Monoclinic Mg4Ag2Au4InGa from first principles

Mg4Ag2Au4InGa was derived from Mg2Ag3In (P-3m1; itself a constructed crystal) by making a 1 + 1 superlattice of In and Hg (10-10) planes ({211} on the underlying cubic axes), then replacing 66.7% of the Ag by Au in an ordered pattern, then replacing Hg by Ga.

We optimised the atoms and lattice with plane-wave r2SCAN in our DFT code, keeping the symmetry. For comparison we relaxed it with the machine-learned potential PET-OMat-S.

Computing times, on virtual CPUs of a shared Intel Xeon server
Method | k-points | One run
r2SCAN (our DFT code) | 7×6×4 | 2 min on 2 CPUs
r2SCAN (VASP) | 7×6×4 | not given
TM (VASP) | 7×6×4 | not given
HSE06 (our DFT code) | 7×6×4 | 4 min on 8 CPUs
PET-OMat-S | n/a | under 1 s on 1 CPU
One run is the wall time to compute the 12-atom cell from scratch, at fixed geometry with those k-points, plus any analysis of its bands, orbitals and charges, which differs between methods.

The density of states is a broadened average over interpolated bands, and can be 20% or more from the value at the Fermi level itself.

The crystal is monoclinic, P2/m (No. 10), with a = 5.672 Å, b = 4.566 Å, c = 8.274 Å, β = 90.5°. Its sites are Mg 2n (0.816, 1/2, 0.170), 2m (0.204, 0, 0.324); Ag 1a (0, 0, 0), 1f (0, 1/2, 1/2); Au 2n (0.307, 1/2, 0.148), 2m (0.281, 0, 0.662); Ga 1d (1/2, 0, 0); In 1h (1/2, 1/2, 1/2).

Property | Method and value
Formation energy (eV/atom) | r2SCAN gives −0.389, PET-OMat-S gives −0.399
Volume per atom (Å³) | r2SCAN gives 17.85, PET-OMat-S gives 18.37
Bulk modulus (GPa) | PET-OMat-S gives 76
Density of states within 0.4 eV of E_F (states/eV per atom) | r2SCAN gives 0.24

It has no band gap in r2SCAN. It has none in HSE06 either.

At 0 K, PET-OMat-S finds no imaginary vibration in a supercell of 48 atoms.